Relaxed surfaces of CsBe6Si9P15 (Cm)

Miller indices refer to the conventional cell with roughly a = 86.2 Å, b = 3.6 Å, c = 7.3 Å, beta = 92.4°. A slab's termination, or an adsorbate's site, needn't be the most stable one. Unless it was free, the lattice is the bulk crystal's, which may come from another functional.

A (100) slab (12 Be, 2 Cs, 30 P and 18 Si atoms), relaxed in r2SCAN+rVV10 with the first 48 atoms held:
62
Lattice="3.5913 0 0 0 7.284 0 0 0 56.495" pbc="T T F"
P 0 2.741 13.611
P 0 6.383 13.638
Be 1.796 2.741 14.81
Be 1.796 6.383 14.824
P 1.796 0.923 15.993
P 1.796 4.56 15.993
Si 0 0.922 17.363
Si 0 4.56 17.363
P 0 2.741 18.718
P 0 6.383 18.714
Be 1.796 2.741 19.911
Be 1.796 6.383 19.909
P 1.796 0.92 21.087
P 1.796 4.563 21.087
Si 0 0.92 22.456
Si 0 4.563 22.456
P 0 2.741 23.809
P 0 6.383 23.809
Be 1.796 2.741 25.003
Be 1.796 6.383 25.003
P 1.796 0.92 26.18
P 1.796 4.562 26.179
Si 0 0.92 27.549
Si 0 4.562 27.548
P 0 2.741 28.902
P 0 6.383 28.902
Be 1.796 2.741 30.096
Be 1.796 6.383 30.096
P 1.796 0.92 31.272
P 1.796 4.562 31.273
Si 0 0.92 32.641
Si 0 4.562 32.642
P 0 2.741 33.995
P 0 6.384 33.995
Be 1.796 2.741 35.189
Be 1.796 6.384 35.189
P 1.796 0.92 36.367
P 1.796 4.562 36.364
Si 0 0.92 37.736
Si 0 4.562 37.732
P 0 2.744 39.088
P 0 6.381 39.088
Be 1.796 2.744 40.282
Be 1.796 6.381 40.282
P 1.796 0.92 41.444
P 1.796 4.562 41.46
Si 0 0.92 42.814
Si 0 4.562 42.836
Cs 0 2.742 8.316
P 0 6.384 8.32
Si 1.796 6.383 9.647
P 1.796 0.995 10.895
P 1.796 4.488 10.895
Si 0 0.904 12.27
Si 0 4.578 12.27
Si 0 2.728 44.234
Si 0 6.396 44.234
P 1.796 2.822 45.61
P 1.796 6.303 45.611
Si 1.796 0.921 46.845
P 0 0.92 48.173
Cs 0 4.561 48.185

A (001) slab (24 Be, 4 Cs, 60 P and 36 Si atoms), relaxed in r2SCAN+rVV10 with the first 52 atoms held:
124
Lattice="3.5913 0 0 1.7956 43.0894 0 0 0 30.7706" pbc="T T F"
Si 3.591 5.985 12.409
Si 3.591 0.897 12.624
P 1.796 2.264 12.566
Si 1.796 38.898 12.839
P 3.591 40.266 12.781
P 3.591 35.176 12.996
Si 1.796 33.808 13.053
P 3.591 30.103 13.21
Si 1.796 28.734 13.267
Si 3.591 24.745 13.436
P 1.796 23.42 13.492
Cs 3.591 20.315 13.625
Be 1.796 13.7 13.906
P 3.591 14.899 13.855
Be 1.796 8.604 14.121
P 3.591 9.796 14.071
Be 1.796 3.517 14.336
P 3.591 4.71 14.285
P 1.796 42.711 14.5
Be 3.591 41.518 14.551
P 1.796 37.622 14.715
Be 3.591 36.429 14.765
P 1.796 32.534 14.932
Be 3.591 31.341 14.983
Si 1.796 27.392 15.133
P 3.591 26.021 15.303
P 1.796 17.686 15.468
Si 3.591 16.316 15.634
Si 3.591 11.227 15.831
P 1.796 12.595 15.773
Si 3.591 6.139 16.048
P 1.796 7.507 15.991
P 1.796 2.418 16.205
Si 3.591 1.05 16.263
P 3.591 40.419 16.42
Si 1.796 39.051 16.477
P 3.591 35.332 16.634
Si 1.796 33.965 16.692
P 3.591 30.241 16.849
Si 1.796 28.866 16.907
Cs 1.796 23.402 17.139
Si 1.796 18.974 17.329
P 3.591 20.297 17.272
Be 1.796 13.84 17.545
P 3.591 15.025 17.496
P 3.591 9.954 17.709
Be 1.796 8.76 17.76
P 3.591 4.863 17.924
Be 1.796 3.67 17.975
P 1.796 42.864 18.139
Be 3.591 41.671 18.189
P 1.796 37.776 18.354
P 1.796 17.288 8.021
P 1.796 12.34 8.248
P 1.796 7.247 8.461
Si 3.591 16.097 8.542
P 1.796 2.156 8.683
P 3.591 40.158 8.901
Si 3.591 11.33 9.017
P 3.591 35.069 9.114
Si 3.591 6.247 9.242
P 3.591 30.049 9.369
Si 3.591 1.157 9.461
Si 1.796 28.829 9.721
Si 1.796 39.155 9.676
Si 1.796 18.657 9.937
P 3.591 19.979 9.871
Cs 1.796 22.945 9.878
Si 1.796 34.054 9.861
Be 1.796 13.508 10.243
P 3.591 14.7 10.254
Be 1.796 8.444 10.422
P 3.591 9.657 10.458
Be 1.796 3.336 10.657
P 3.591 4.55 10.656
Be 3.591 41.336 10.873
P 1.796 42.55 10.875
Be 3.591 36.243 11.084
P 1.796 37.46 11.091
Be 3.591 31.19 11.308
P 1.796 32.38 11.306
P 3.591 25.86 11.403
Si 1.796 27.259 11.43
P 1.796 17.549 11.923
Si 3.591 16.166 11.978
P 1.796 12.435 12.124
Si 3.591 11.073 12.241
P 1.796 7.358 12.311
Be 3.591 36.597 18.392
Be 3.591 31.528 18.613
P 1.796 32.71 18.567
P 3.591 26.188 18.867
Si 1.796 27.566 18.922
Si 3.591 16.428 19.29
P 1.796 17.833 19.282
P 1.796 12.709 19.398
Si 3.591 11.344 19.52
P 1.796 7.607 19.593
Si 3.591 6.243 19.743
P 1.796 2.52 19.811
Si 3.591 1.156 19.956
P 3.591 40.52 20.024
P 3.591 35.455 20.22
Si 1.796 39.157 20.175
Si 1.796 34.105 20.409
P 3.591 30.43 20.525
Be 1.796 14.346 20.74
Si 1.796 29.105 20.71
P 1.796 23.603 20.776
Si 3.591 24.912 20.777
Cs 3.591 20.48 20.936
Be 1.796 9.207 20.974
Be 1.796 4.121 21.192
P 3.591 15.32 21.172
P 3.591 10.148 21.364
Be 3.591 42.12 21.406
P 3.591 5.067 21.593
Be 3.591 37.038 21.625
P 1.796 43.065 21.805
Be 3.591 32.09 21.875
P 1.796 37.984 22.026
P 1.796 33.023 22.307
Si 1.796 27.57 22.439
P 3.591 26.282 22.665

A (71-1) slab (48 Be, 8 Cs, 120 P and 72 Si atoms), relaxed in r2SCAN+rVV10 with the first 89 atoms held:
248
Lattice="8.1212 0 0 0.9336 44.306 0 0 0 28.8743" pbc="T T F"
Be 6.333 8.167 12.224
P 6.38 25.062 12.26
Be 5.586 31.535 12.343
P 4.697 4.172 12.366
Si 3.903 10.818 12.407
P 2.268 7.007 12.504
P 1.387 13.716 12.486
P 3.95 27.54 12.484
Si 3.159 34.2 12.523
P 1.525 30.378 12.624
P 7.964 9.502 12.727
Cs 7.171 16.534 12.675
Be 8.852 36.865 12.704
Si 5.524 12.386 12.848
P 7.218 32.87 12.847
Si 6.425 39.529 12.885
Si 3.109 15.078 13.028
P 4.792 35.706 12.986
Be 3.997 42.195 13.065
Si 0.637 0.553 13.246
P 2.364 38.199 13.208
P 8.058 41.035 13.347
Be 6.33 3.218 13.426
Si 7.999 23.92 13.359
P 6.379 19.934 13.506
Be 5.585 26.594 13.544
Si 3.903 5.884 13.607
P 5.631 43.528 13.57
P 2.27 2.058 13.709
P 3.869 22.576 13.651
Si 3.157 29.251 13.726
Be 1.474 8.547 13.787
P 1.525 25.415 13.831
P 7.964 4.55 13.931
Be 0.731 31.918 13.907
Si 7.17 11.22 13.967
P 5.539 7.388 14.071
P 4.831 14.116 14.136
P 7.221 27.921 14.052
Si 6.425 34.58 14.088
P 4.792 30.755 14.19
P 3.109 9.867 14.296
P 2.316 16.747 14.28
Be 3.998 37.246 14.269
Si 0.694 12.77 14.425
P 2.365 33.25 14.412
Si 1.57 39.91 14.45
P 8.058 36.086 14.551
Be 7.264 42.576 14.63
Si 3.903 0.933 14.811
Si 5.586 21.602 14.759
P 5.631 38.58 14.773
Si 3.172 24.304 14.937
P 3.203 41.415 14.912
Be 1.476 3.599 14.992
Cs 1.523 20.148 15.111
Be 0.731 26.962 15.113
P 8.897 43.909 15.134
Si 7.17 6.26 15.173
P 5.536 2.438 15.273
P 7.302 22.976 15.295
Si 6.427 29.632 15.293
Be 4.745 8.928 15.354
P 4.792 25.823 15.389
P 3.109 4.934 15.495
Si 2.315 11.579 15.537
Be 3.997 32.296 15.473
P 0.68 7.768 15.634
P 7.921 14.477 15.616
P 2.362 28.301 15.614
Si 1.57 34.961 15.653
Cs 5.583 17.295 15.805
P 8.058 31.139 15.754
Be 7.264 37.627 15.834
P 6.376 10.263 15.857
Si 3.936 13.147 15.978
P 5.63 33.631 15.976
Si 4.837 40.29 16.015
P 3.204 36.467 16.116
Si 1.521 15.839 16.158
Be 2.409 42.956 16.195
P 8.897 38.96 16.338
Si 7.17 1.314 16.376
Si 6.411 24.681 16.489
P 6.47 41.796 16.477
Be 4.742 3.979 16.556
P 4.791 20.696 16.636
Be 3.997 27.355 16.674
P 4.043 44.289 16.699
Cs 4.953 19.947 7.544
P 2.231 33.701 8.374
P 6.562 39.859 8.507
P 8.356 36.558 8.74
Si 4.54 39.131 8.697
P 4.063 42.482 8.666
Si 4.319 10.277 8.792
P 2.233 21.534 8.817
Si 6.804 22.66 8.817
Be 2.985 40.757 8.783
P 0.803 0.963 8.872
P 6.413 3.57 9.003
P 8.092 24.487 8.979
Si 6.92 0.206 9.086
Si 8.315 20.937 9.111
P 5.716 27.003 9.089
Be 5.361 1.827 9.173
Cs 0.745 15.191 9.229
P 4.031 6.293 9.269
P 3.136 12.326 9.283
Si 2.039 5.491 9.441
P 1.528 8.889 9.367
P 3.359 29.704 9.352
Si 4.146 33.816 9.411
Be 0.495 7.109 9.504
Be 2.185 35.855 9.537
Be 4.327 25.684 9.553
Si 1.366 28.924 9.587
Be 7.962 30.542 9.586
P 0.906 32.377 9.661
Si 7.947 38.575 9.737
P 6.804 35.32 9.761
Be 5.588 41.47 9.811
Si 6.367 10.95 9.936
P 3.931 37.354 9.988
Si 3.201 43.986 10.019
Si 1.379 23.187 10.077
Be 7.894 2.509 10.173
P 7.631 19.176 10.211
P 1.489 40.143 10.165
Be 7.135 25.877 10.328
Si 5.524 5.009 10.392
Si 4.377 13.766 10.402
P 7.294 42.773 10.425
Be 2.945 7.749 10.543
P 5.415 21.91 10.49
Si 4.822 28.431 10.518
P 3.868 1.253 10.573
Si 0.428 10.277 10.688
P 1.486 3.78 10.792
P 3.105 24.605 10.76
Be 2.332 31.138 10.761
P 7.111 6.606 10.93
P 6.415 13.039 10.875
P 0.742 27.201 10.899
P 4.832 9.372 10.999
P 3.836 15.774 11.006
P 6.44 30.022 11.042
Si 8.074 33.913 10.997
Be 5.604 36.521 11.117
Si 2.099 11.868 11.294
P 3.948 32.491 11.273
Si 3.144 39.084 11.299
P 1.587 35.352 11.503
Be 8.888 41.78 11.472
Cs 3.131 19.384 11.621
Si 7.046 20.877 11.624
Si 5.501 0.151 11.696
P 7.194 37.828 11.712
P 4.803 40.636 11.746
Be 3.098 2.821 11.85
Si 4.779 23.554 11.837
Si 0.624 5.475 12.042
Be 2.327 26.223 11.986
P 2.384 43.149 11.991
P 7.144 1.69 12.134
P 0.729 22.233 12.085
Si 8.02 28.857 12.186
P 2.244 23.268 16.631
Si 2.327 6.66 16.725
Si 1.568 30.022 16.845
Be 8.031 9.319 16.9
P 0.653 2.805 16.957
P 6.409 5.279 17.005
Be 7.26 32.68 17.022
Si 5.632 11.974 17.108
P 8.035 26.14 17.077
P 5.665 28.647 17.121
P 3.268 14.91 17.241
Si 4.841 35.33 17.222
P 3.955 8.133 17.304
P 0.734 17.598 17.268
P 1.604 10.598 17.381
P 3.184 31.499 17.429
Be 2.374 38.014 17.404
P 0.82 33.98 17.486
Si 7.33 13.454 17.645
Si 7.92 40.523 17.65
P 6.502 36.793 17.748
Si 3.955 22.431 17.771
Be 5.605 43.354 17.825
P 4 39.395 17.934
Si 2.222 1.52 18.002
P 1.371 42.093 18.038
Si 1.511 24.804 18.052
Be 7.959 4.416 18.211
Si 5.547 6.854 18.311
Be 7.196 27.752 18.331
P 6.365 0.445 18.358
P 3.738 3.136 18.409
Si 4.767 30.197 18.43
P 5.689 23.826 18.467
P 2.942 26.497 18.48
Be 3.221 9.789 18.568
P 1.538 5.792 18.712
P 7.064 8.459 18.742
Si 0.943 12.26 18.721
Be 2.394 33.146 18.688
Si 3.321 41.382 18.699
P 0.758 29.157 18.827
Si 8.167 35.587 18.816
Cs 7.694 20.751 18.91
P 6.261 31.824 18.872
Be 5.636 38.373 18.944
Be 1.036 43.895 19.019
Si 5.684 2.456 19.1
P 4.902 11.164 19.067
Si 2.651 13.809 19.122
P 6.099 14.646 19.118
Si 4.882 25.795 19.129
P 4.06 34.545 19.192
Si 0.605 16.959 19.317
P 1.693 37.11 19.303
Be 3.392 4.951 19.359
Si 0.892 7.818 19.447
Be 2.609 28.299 19.465
Be 6.737 10.301 19.646
Cs 4.043 18.151 19.643
Si 8.211 31.176 19.567
P 7.065 39.906 19.629
P 2.887 22.053 19.726
P 4.388 42.992 19.697
Be 5.902 33.662 19.775
Be 8.572 38.625 19.778
P 1.871 0.306 19.881
P 1.452 23.604 19.975
Si 3.859 36.708 19.97
P 6.73 4.078 20.072
P 5.153 5.688 20.217
P 5.938 27.384 20.155
Si 4.656 13.157 20.258
P 4.38 29.01 20.32
P 1.952 9.418 20.42
P 1.663 15.386 20.448
P 1.138 32.786 20.544
P 0.38 11.026 20.556
P 7.666 34.38 20.667
Si 7.478 15.397 20.802
P 7.416 17.678 20.855

A (711) slab (48 Be, 8 Cs, 120 P and 72 Si atoms), relaxed in r2SCAN+rVV10 with the first 90 atoms held:
248
Lattice="8.1212 0 0 3.9291 44.713 0 0 0 28.6992" pbc="T T F"
P 4.882 32.16 12.147
Be 10.531 43.985 12.119
P 10.578 29.319 12.187
Si 8.103 41.315 12.206
P 5.638 23.986 12.32
P 8.149 26.834 12.326
Be 5.676 38.646 12.294
Cs 3.292 21.154 12.404
Si 3.248 35.976 12.381
Be 8.943 33.307 12.469
Be 4.088 27.963 12.642
Si 6.513 30.638 12.555
Si 9.767 25.301 12.724
Si 4.117 13.756 12.83
Si 7.354 22.594 12.809
P 1.702 10.851 12.858
P 4.968 5.524 13.036
P 7.394 8.365 12.996
P 2.496 17.726 13.114
P 0.114 0.187 13.212
P 2.541 3.026 13.172
Si 5.762 12.191 13.234
P 8.101 15.093 13.166
Be 3.337 9.514 13.32
P 9.737 42.4 13.347
Si 0.908 6.846 13.407
P 7.309 39.562 13.387
Be 6.602 4.176 13.495
P 4.882 37.062 13.522
Si 4.174 1.506 13.582
P 10.575 34.223 13.562
P 5.719 28.885 13.736
P 8.148 31.721 13.697
Be 5.676 43.55 13.67
Be 8.943 38.212 13.845
Si 11.37 40.88 13.757
P 9.071 23.528 13.95
P 3.294 26.373 13.869
Si 6.516 35.541 13.932
P 6.56 20.884 14.001
Be 4.088 32.874 14.02
Si 9.783 30.202 14.108
Be 7.354 27.541 14.196
Si 1.702 16.015 14.307
Si 4.941 24.862 14.289
P 4.969 10.431 14.413
Si 7.408 13.318 14.393
P 2.543 7.93 14.549
P 8.235 5.093 14.588
P 5.808 2.591 14.723
Cs 5.764 17.457 14.712
Si 9.029 11.735 14.779
P 3.423 14.634 14.801
P 7.309 44.466 14.763
Be 6.599 9.08 14.869
P 10.576 39.127 14.938
P 4.882 41.966 14.898
Be 1.746 3.741 15.045
Si 4.174 6.407 14.957
Si 7.441 1.07 15.132
P 5.722 33.788 15.113
P 8.149 36.627 15.073
P 3.294 31.29 15.248
Be 8.943 43.115 15.22
P 8.99 28.449 15.289
Si 6.515 40.445 15.307
P 4.05 23.116 15.422
P 6.56 25.964 15.427
Be 4.088 37.776 15.395
Cs 9.825 20.284 15.505
Si 9.782 35.106 15.482
Be 7.354 32.437 15.57
Be 2.5 27.093 15.743
Si 4.925 29.768 15.657
Si 8.179 24.431 15.826
Si 2.528 12.886 15.931
Si 5.766 21.724 15.91
P 8.235 9.981 15.959
P 3.38 4.654 16.138
P 5.806 7.495 16.097
P 9.03 16.856 16.215
P 0.953 2.156 16.273
Si 4.174 11.321 16.335
P 6.513 14.223 16.268
P 10.576 44.03 16.313
Be 1.749 8.644 16.422
P 8.149 41.53 16.448
Si 7.441 5.976 16.508
P 5.721 38.692 16.488
Be 5.014 3.306 16.596
Cs 7.979 17.57 7.496
Si 2.778 15.605 7.632
P 7.614 11.795 8.126
P 6.063 10.15 8.25
P 2.926 6.437 8.337
P 1.34 4.828 8.419
P 4.778 16.563 8.425
P 6.221 1.098 8.505
P 8.559 44.206 8.581
P 5.294 40.469 8.677
P 3.707 38.86 8.757
P 8.539 35.127 8.856
Be 1.214 10.995 9.033
Si 3.422 13.87 9.039
P 7.204 25.193 9.042
P 3.712 29.843 9.02
P 6.953 33.514 8.964
Cs 5.001 22.424 9.073
P 10.197 28.262 9.07
Be 4.674 5.657 9.184
Si 7.148 8.51 9.165
Be 7.978 0.327 9.343
Si 2.396 3.17 9.325
Be 7.055 39.703 9.511
Si 9.607 42.551 9.495
P 3.063 11.758 9.668
P 4.217 18.205 9.749
Be 10.309 34.374 9.685
Si 4.755 37.209 9.677
P 6.525 6.475 9.848
Si 5.401 14.718 9.795
P 0.965 9.137 9.899
P 1.984 15.484 9.943
Be 5.445 29.033 9.865
Si 8.017 31.869 9.864
P 1.709 1.152 10.02
Si 7.125 13.055 9.974
Si 3.096 26.598 10.022
P 4.327 3.819 10.082
Be 4.873 10.454 10.123
Si 8.548 23.865 10.065
P 8.912 40.529 10.184
P 11.539 43.202 10.246
Be 8.246 5.094 10.3
Si 2.526 7.538 10.278
P 4.053 35.186 10.363
P 6.687 37.868 10.423
Si 5.837 2.187 10.456
P 7.309 29.848 10.545
Be 7.336 44.469 10.465
P 9.95 32.541 10.598
Be 10.605 39.13 10.639
Si 4.914 41.561 10.629
P 2.476 24.548 10.702
P 8.182 21.857 10.828
P 5.04 27.216 10.798
Si 8.178 36.225 10.807
Be 5.731 33.776 10.869
Be 9.011 28.447 11.025
Si 3.35 30.928 10.981
Si 6.631 25.643 11.136
Si 8.838 14.072 11.236
P 4.121 8.784 11.337
P 6.449 11.349 11.298
Si 3.336 16.833 11.283
P 7.424 3.443 11.507
P 1.669 5.926 11.539
Cs 7.515 18.436 11.525
P 4.939 0.591 11.708
Si 2.419 12.592 11.683
P 6.5 42.821 11.673
Be 8.144 9.984 11.766
P 5.083 15.538 11.841
P 9.766 37.483 11.848
Si 5.751 7.287 11.871
P 4.014 39.966 11.882
Si 0.916 1.942 12.047
Be 3.339 4.601 11.964
P 7.284 34.632 12.063
P 3.266 36.213 16.627
Si 2.592 0.617 16.675
P 8.956 33.376 16.663
P 4.101 28.038 16.839
P 6.529 30.877 16.804
Si 9.782 39.989 16.85
Be 4.058 42.679 16.782
P 9.783 25.555 16.968
Si 4.912 34.668 17.016
Be 7.322 37.342 16.956
P 7.467 22.66 17.082
Be 10.572 32.023 17.122
Si 8.187 29.344 17.186
Si 3.35 24.071 17.347
Be 5.732 26.708 17.297
Si 8.299 15.085 17.375
P 5.441 20.032 17.394
Si 5.949 12.37 17.475
P 0.966 7.045 17.645
P 3.395 9.681 17.628
P 6.592 4.245 17.702
P 4.234 1.692 17.809
P 1.829 13.659 17.877
P 5.658 43.608 17.871
Be 5.055 8.261 18.045
Si 7.565 10.692 17.966
P 8.912 38.274 18.048
P 11.418 41.06 17.99
Si 2.562 5.441 18.143
P 4.045 32.949 18.215
P 6.547 35.733 18.165
Si 5.826 0.098 18.319
Be 8.304 2.932 18.26
P 9.813 30.413 18.342
Cs 4.121 16.05 18.377
P 7.323 27.631 18.391
Be 7.369 42.301 18.433
P 3.678 19.31 18.484
P 2.465 22.335 18.478
P 4.988 25.109 18.522
Si 4.896 39.474 18.493
Be 10.618 36.973 18.618
Si 8.145 34.152 18.672
Si 3.292 28.833 18.84
Be 5.754 31.65 18.787
Si 6.57 23.516 19.045
Be 9.03 26.335 18.96
Si 6.02 5.93 19.103
Be 7.588 7.534 19.076
Si 1.069 11.919 19.107
Si 4.426 21.281 19.077
Be 2.745 2.2 19.242
Si 1.177 0.585 19.277
P 4.022 6.704 19.319
P 6.535 9.284 19.294
P 4.931 12.825 19.447
P 7.415 15.436 19.4
Be 9.935 41.567 19.427
P 7.294 1.34 19.502
P 1.679 3.929 19.454
Cs 8.24 19.425 19.509
Si 8.362 39.961 19.46
Si 3.496 34.629 19.635
Be 5.068 36.235 19.606
P 8.868 43.294 19.624
Si 3.386 10.839 19.696
Si 7.196 13.266 19.676
P 6.357 40.715 19.681
Si 6.763 29.313 19.809
Be 8.335 30.917 19.784
P 4.003 37.961 19.8
P 9.612 35.383 19.861
Si 10.129 24.015 19.971
Be 3.553 25.629 19.986
P 4.755 30.059 20.036
P 7.258 32.634 19.976
P 8.093 24.713 20.195
P 2.418 27.308 20.15
P 5.867 22.023 20.512

A (001) slab (48 Be, 8 Cs, 120 P and 72 Si atoms), relaxed in r2SCAN+rVV10 with the first 106 atoms held:
248
Lattice="7.1826 0 0 1.7956 43.0894 0 0 0 30.9351" pbc="T T F"
Be 1.796 8.604 12.45
Be 5.387 8.604 12.45
P 3.591 9.796 12.399
P 7.183 9.796 12.399
P 3.591 4.71 12.614
P 7.183 4.71 12.614
Be 1.796 3.517 12.664
Be 5.387 3.517 12.664
P 1.796 42.711 12.829
P 5.387 42.711 12.829
Be 3.591 41.518 12.879
Be 7.183 41.518 12.879
P 1.796 37.622 13.043
P 5.387 37.622 13.043
Be 3.591 36.429 13.093
Be 7.183 36.429 13.093
Be 3.591 31.341 13.311
Be 7.183 31.341 13.311
P 1.796 32.534 13.261
P 5.387 32.534 13.261
Si 1.796 27.392 13.461
Si 5.387 27.392 13.461
P 3.591 26.021 13.632
P 7.183 26.021 13.632
P 1.796 17.686 13.796
P 5.387 17.686 13.796
Si 3.591 16.316 13.963
Si 7.183 16.316 13.963
P 1.796 12.595 14.101
P 5.387 12.595 14.101
Si 3.591 11.227 14.16
Si 7.183 11.227 14.16
P 1.796 7.507 14.319
P 5.387 7.507 14.319
Si 3.591 6.139 14.377
Si 7.183 6.139 14.377
P 1.796 2.418 14.533
P 5.387 2.418 14.533
Si 3.591 1.05 14.591
Si 7.183 1.05 14.591
P 3.591 40.419 14.748
P 7.183 40.419 14.748
Si 1.796 39.051 14.806
Si 5.387 39.051 14.806
Si 1.796 33.965 15.02
Si 5.387 33.965 15.02
P 3.591 35.332 14.963
P 7.183 35.332 14.963
Si 1.796 28.866 15.236
Si 5.387 28.866 15.236
P 3.591 30.241 15.178
P 7.183 30.241 15.178
Cs 1.796 23.402 15.468
Cs 5.387 23.402 15.468
P 3.591 20.297 15.601
P 7.183 20.297 15.601
Si 1.796 18.974 15.657
Si 5.387 18.974 15.657
P 3.591 15.025 15.824
P 7.183 15.025 15.824
Be 1.796 13.84 15.874
Be 5.387 13.84 15.874
P 3.591 9.954 16.038
P 7.183 9.954 16.038
Be 1.796 8.76 16.088
Be 5.387 8.76 16.088
Be 1.796 3.67 16.303
Be 5.387 3.67 16.303
P 3.591 4.863 16.253
P 7.183 4.863 16.253
Be 3.591 41.671 16.518
Be 7.183 41.671 16.518
P 1.796 42.864 16.467
P 5.387 42.864 16.467
Be 3.591 36.583 16.733
Be 7.183 36.583 16.733
P 1.796 37.776 16.683
P 5.387 37.776 16.683
Be 3.591 31.495 16.945
Be 7.183 31.495 16.945
P 1.796 32.687 16.895
P 5.387 32.687 16.895
P 3.591 26.165 17.074
P 7.183 26.165 17.074
Si 1.796 27.546 17.128
Si 5.387 27.546 17.128
Si 3.591 16.469 17.57
Si 7.183 16.469 17.57
P 1.796 17.847 17.621
P 5.387 17.847 17.621
P 1.796 12.749 17.745
P 5.387 12.749 17.745
Si 3.591 11.381 17.802
Si 7.183 11.381 17.802
Si 3.591 6.292 18.015
Si 7.183 6.292 18.015
P 1.796 7.66 17.957
P 5.387 7.66 17.957
Si 3.591 1.204 18.23
Si 7.183 1.204 18.23
P 1.796 2.572 18.172
P 5.387 2.572 18.172
Si 1.796 39.205 18.445
Si 5.387 39.205 18.445
P 3.591 40.573 18.387
P 7.183 40.573 18.387
P 3.583 19.698 7.864
P 7.191 19.699 7.863
Cs 1.797 23.037 8.105
P 3.591 14.869 8.442
P 7.183 14.868 8.44
Si 1.795 18.658 8.58
Si 5.387 18.689 8.583
P 3.591 9.703 8.748
P 7.183 9.704 8.748
P 3.591 4.601 8.943
P 7.183 4.602 8.943
Be 1.795 13.913 9
Be 5.387 13.913 8.999
Be 1.796 8.794 9.215
Be 5.387 8.794 9.215
P 1.796 42.6 9.16
P 5.387 42.602 9.159
Be 1.796 3.693 9.42
Be 5.387 3.693 9.42
P 1.796 37.509 9.375
P 5.387 37.511 9.372
P 1.795 32.47 9.546
P 5.387 32.475 9.537
Si 1.797 27.329 9.557
Be 3.592 41.693 9.636
Be 7.182 41.693 9.636
P 3.544 25.857 9.764
P 7.233 25.855 9.764
Si 5.389 27.031 9.949
Be 3.592 36.601 9.853
Be 7.182 36.601 9.853
Be 3.594 31.583 10.059
Be 7.18 31.582 10.06
Si 3.59 16.068 10.227
Si 7.183 16.066 10.225
P 1.795 17.478 10.422
P 5.387 17.483 10.408
Si 3.591 11.042 10.49
Si 7.183 11.042 10.49
P 1.796 12.415 10.487
P 5.387 12.415 10.487
Si 3.591 5.933 10.686
Si 7.183 5.933 10.686
P 1.796 7.305 10.716
P 5.387 7.305 10.716
Si 3.591 0.844 10.901
Si 7.183 0.844 10.901
P 1.796 2.216 10.932
P 5.387 2.216 10.932
Si 1.796 38.843 11.113
Si 5.387 38.843 11.113
P 3.591 40.215 11.148
P 7.182 40.215 11.148
Si 1.796 33.759 11.313
Si 5.387 33.757 11.309
P 3.592 35.125 11.371
P 7.182 35.125 11.371
Si 1.796 28.658 11.481
Si 5.386 28.746 11.492
P 3.568 30.048 11.55
P 7.205 30.047 11.55
P 1.796 23.37 11.835
P 5.388 23.363 11.839
Si 3.603 24.685 11.754
Si 7.172 24.685 11.754
Cs 3.595 20.287 11.897
Cs 7.18 20.287 11.896
Be 1.796 13.699 12.237
Be 5.387 13.698 12.238
P 3.593 14.914 12.2
P 7.181 14.914 12.2
Si 1.796 34.122 18.618
Si 5.387 34.127 18.615
P 3.59 35.496 18.627
P 7.184 35.496 18.627
Si 5.387 29.043 18.928
P 3.586 30.408 18.864
P 7.188 30.408 18.864
Si 1.796 29.025 18.952
Si 3.584 25.106 19.126
Si 7.191 25.106 19.126
P 1.796 23.773 19.249
P 5.387 23.775 19.212
Cs 3.587 20.551 19.275
Cs 7.186 20.551 19.275
Be 1.796 14.008 19.538
Be 5.387 14.007 19.537
P 3.592 15.222 19.456
P 7.182 15.222 19.456
P 3.591 10.098 19.667
P 7.183 10.098 19.667
Be 1.796 8.89 19.764
Be 5.387 8.89 19.764
P 3.591 5.008 19.879
P 7.183 5.008 19.879
Be 1.796 3.799 19.98
Be 5.387 3.799 19.98
P 1.796 43.011 20.094
P 5.387 43.011 20.094
Be 3.591 41.803 20.195
Be 7.183 41.803 20.195
P 1.796 37.927 20.315
P 5.387 37.926 20.314
Be 3.591 36.717 20.437
Be 7.183 36.717 20.437
P 1.796 32.86 20.502
P 5.387 32.867 20.497
Be 3.596 31.683 20.634
Be 7.179 31.683 20.634
Si 3.591 11.9 20.943
Si 7.183 11.901 20.943
Si 3.591 16.953 20.861
Si 7.183 16.953 20.861
Si 1.796 27.771 20.924
Si 5.387 27.766 20.883
P 3.589 26.389 21.046
P 7.185 26.389 21.046
Si 3.592 6.801 21.165
Si 7.183 6.801 21.165
Si 3.591 1.721 21.372
Si 7.183 1.721 21.372
P 1.796 12.981 21.603
P 5.387 12.981 21.603
P 1.796 17.905 21.648
P 5.387 17.91 21.643
Si 1.796 39.726 21.594
Si 5.387 39.727 21.593
P 1.796 7.879 21.83
P 5.387 7.879 21.83
Si 1.796 34.633 21.822
Si 5.388 34.635 21.821
P 1.796 2.793 22.046
P 5.387 2.793 22.046
Si 5.388 29.577 22.336
P 3.591 40.801 22.263
P 7.182 40.801 22.263
Si 1.797 29.442 22.54
P 3.591 35.706 22.492
P 7.184 35.706 22.492
P 3.58 30.751 22.689
P 7.196 30.751 22.689
Cs 5.387 23.891 22.772
